Relaxed surfaces of CuNb3O8 (P21/c)

Miller indices refer to the conventional cell with roughly a = 7.7 Å, b = 5.1 Å, c = 15.6 Å, beta = 107.2°. A slab's termination, or an adsorbate's site, needn't be the most stable one. Unless it was free, the lattice is the bulk crystal's, which may come from another functional.

A (001) slab (4 Cu, 12 Nb and 32 O atoms), relaxed in r2SCAN:
48
Lattice="5.0467 0 0 0 7.5227 0 0 0 30.5297" pbc="T T F"
O 1.839 6.992 7.308
O 4.637 0.897 8.632
Nb 1.23 7.371 8.841
O 2.074 1.72 9.261
O 0.195 5.764 9.342
Cu 1.098 3.206 9.958
O 4.212 3.384 10.067
O 2.848 6.921 10.112
Nb 3.737 1.527 10.151
Nb 3.854 5.328 10.538
O 0.282 0.626 11.146
O 2.079 4.445 11.135
O 2.885 1.585 12.053
O 4.651 5.447 12.154
Nb 1.289 0.626 12.749
Nb 1.356 4.462 12.919
O 0.372 2.824 12.975
O 2.003 6.462 12.974
O 4.703 0.422 13.832
O 2.916 3.897 13.773
Nb 3.784 2.117 14.109
Cu 3.83 6.107 14.181
O 2.126 1.329 14.54
O 0.551 5.062 14.725
O 4.495 2.46 15.805
O 2.921 6.194 15.99
Cu 1.217 1.416 16.348
Nb 1.263 5.405 16.421
O 0.344 7.101 16.697
O 2.131 3.625 16.757
O 3.044 1.061 17.555
Nb 3.69 3.06 17.611
O 4.675 4.699 17.554
Nb 3.758 6.897 17.781
O 0.396 2.076 18.375
O 2.162 5.938 18.476
O 2.968 3.078 19.395
O 4.765 6.897 19.384
Nb 1.193 2.195 19.992
O 2.198 0.602 20.417
Nb 1.31 5.996 20.378
O 0.835 4.139 20.463
Cu 3.949 4.316 20.572
O 4.852 1.759 21.187
O 2.972 5.802 21.269
Nb 3.816 0.151 21.689
O 0.41 6.626 21.897
O 3.208 0.53 23.222

A (101) slab (8 Cu, 24 Nb and 64 O atoms), relaxed in r2SCAN:
96
Lattice="5.0467 0 0 0 18.969 0 0 0 25.2121" pbc="T T F"
O 4.012 4.404 6.731
O 2.919 0.707 7.159
O 1.618 5.956 7.521
O 2.351 10.696 7.534
O 2.291 15.317 7.49
O 0.408 17.717 7.483
O 0.385 13.143 7.554
O 4.785 8.446 7.657
Cu 3.865 14.242 7.752
Nb 3.134 4.851 8.119
Nb 4.114 18.881 8.201
Cu 1.577 1.522 8.3
Nb 3.458 9.634 8.513
Nb 0.749 7.171 8.643
Nb 1.379 16.385 8.563
Nb 1.295 12.119 8.659
O 2.43 8.149 8.948
O 4.849 1.427 9.072
O 2.812 3.265 9.077
O 4.318 6.026 9.11
O 4.864 10.804 9.104
O 2.931 17.626 9.052
O 2.973 12.886 9.203
O 4.778 15.548 9.175
O 2.464 10.519 10.248
O 1.781 5.94 10.255
O 0.266 8.312 10.335
O 2.191 15.544 10.305
O 0.317 17.816 10.325
O 2.284 1.084 10.438
O 0.502 12.889 10.373
O 0.258 3.6 10.539
Nb 3.841 2.377 10.669
Nb 3.816 16.385 10.697
Nb 3.898 12.034 10.756
Cu 3.588 6.988 10.908
Nb 1.25 4.809 11.606
Nb 1.228 9.357 11.553
Nb 1.335 18.877 11.555
Cu 1.294 14.278 11.695
O 4.709 1.143 11.769
O 2.888 17.775 11.812
O 2.878 3.588 11.922
O 4.749 10.609 11.876
O 2.846 8.433 12.02
O 3.075 13.079 12.017
O 4.55 15.312 12.033
O 4.663 5.734 12.128
O 0.384 8.44 13.084
O 1.972 1.095 13.195
O 2.201 5.741 13.192
O 0.496 17.832 13.179
O 0.298 3.565 13.336
O 2.169 10.586 13.291
O 0.337 13.031 13.443
O 2.159 15.368 13.4
Cu 3.753 18.865 13.517
Nb 3.797 9.366 13.606
Nb 3.819 4.818 13.659
Nb 3.711 14.267 13.657
Cu 1.459 7.187 14.305
Nb 1.148 2.141 14.456
Nb 1.206 11.797 14.543
Nb 1.231 16.759 14.515
O 4.788 10.575 14.673
O 4.545 1.286 14.839
O 2.762 13.09 14.774
O 4.781 5.863 14.877
O 4.73 15.328 14.887
O 2.856 17.599 14.908
O 2.583 3.656 14.964
O 3.266 8.234 14.957
O 2.074 1.289 16.009
O 0.268 17.596 16.037
O 0.182 3.371 16.108
O 0.729 8.149 16.102
O 2.235 10.91 16.135
O 0.197 12.747 16.14
O 2.115 15.518 16.16
O 2.617 6.026 16.264
Nb 3.752 2.055 16.553
Nb 4.298 7.003 16.569
Nb 3.668 16.758 16.649
Nb 1.589 4.54 16.699
Cu 3.47 12.653 16.912
Nb 0.933 14.262 17.011
Nb 1.913 9.323 17.093
Cu 1.182 18.901 17.46
O 0.262 5.729 17.555
O 4.662 1.032 17.658
O 2.696 3.478 17.678
O 3.428 8.218 17.691
O 4.639 15.426 17.729
O 2.756 17.827 17.722
O 2.128 13.467 18.054
O 1.035 9.77 18.481

A (10-2) slab (8 Cu, 24 Nb and 64 O atoms), relaxed in r2SCAN:
96
Lattice="5.0467 0 0 0 17.9847 0 0 0 26.758" pbc="T T F"
O 3.764 0.658 7.029
O 3.806 9.65 7.029
O 0.718 7.463 7.696
O 1.805 16.456 7.696
O 2.819 5.657 8.467
O 4.751 14.649 8.467
O 0.312 4.671 8.552
O 2.212 13.663 8.552
Nb 3.806 1.121 8.654
Cu 0.903 2.937 8.746
Nb 3.765 10.113 8.654
Cu 1.62 11.929 8.746
O 2.909 2.861 8.849
O 4.662 11.853 8.849
Nb 1.167 6.488 9.004
Nb 1.357 15.48 9.004
O 0.605 1.165 9.236
O 1.918 10.158 9.236
Nb 3.75 4.457 9.591
Nb 3.821 13.449 9.591
O 4.662 8.934 9.903
O 2.908 17.926 9.903
O 2.138 7.686 10.28
O 0.385 16.678 10.28
O 4.606 6.284 10.391
O 2.964 15.276 10.391
O 2.205 4.817 10.901
O 0.318 13.81 10.901
Nb 1.303 0.525 11.082
Nb 1.22 9.518 11.082
O 4.72 3.594 11.159
O 2.85 12.586 11.159
Nb 3.73 7.624 11.496
Nb 3.84 16.617 11.496
O 2.009 2.129 11.674
O 0.514 11.122 11.674
O 4.655 0.481 11.936
O 2.915 9.473 11.936
Nb 1.18 4.033 12.27
O 0.341 8.278 12.296
Nb 1.343 13.025 12.27
O 2.183 17.27 12.296
Cu 3.762 2.164 12.805
Cu 3.808 11.156 12.805
O 3.03 6.761 12.965
O 4.54 15.753 12.965
O 0.364 5.4 13.238
O 2.16 14.393 13.238
O 2.887 4.045 13.52
O 4.683 13.038 13.52
O 0.507 2.685 13.793
O 2.017 11.677 13.793
Cu 1.239 7.281 13.953
Cu 1.285 16.274 13.953
O 2.864 1.168 14.462
Nb 3.704 5.413 14.488
O 4.706 10.16 14.462
Nb 3.867 14.405 14.488
O 2.132 8.965 14.822
O 0.391 17.957 14.822
O 4.532 7.316 15.084
O 3.038 16.308 15.084
Nb 1.207 1.821 15.262
Nb 1.317 10.814 15.262
O 2.197 5.852 15.599
O 0.327 14.844 15.599
Nb 3.827 8.92 15.676
Nb 3.743 17.913 15.676
O 4.728 4.628 15.857
O 2.842 13.621 15.857
O 2.082 3.162 16.367
O 0.441 12.154 16.367
O 4.661 1.76 16.478
O 2.909 10.752 16.478
O 2.139 0.512 16.855
O 0.384 9.504 16.855
Nb 1.226 4.989 17.167
Nb 1.297 13.981 17.167
O 3.128 8.28 17.522
O 4.442 17.273 17.522
Nb 3.69 2.958 17.754
Nb 3.88 11.95 17.754
O 0.385 6.585 17.909
O 2.138 15.577 17.909
Cu 3.426 6.509 18.012
Cu 4.144 15.501 18.012
Nb 1.282 8.325 18.104
Nb 1.241 17.317 18.104
O 2.835 4.775 18.206
O 4.735 13.767 18.206
O 0.296 3.789 18.291
O 2.228 12.781 18.291
O 3.242 1.982 19.062
O 4.328 10.974 19.062
O 1.241 8.788 19.729
O 1.283 17.78 19.729
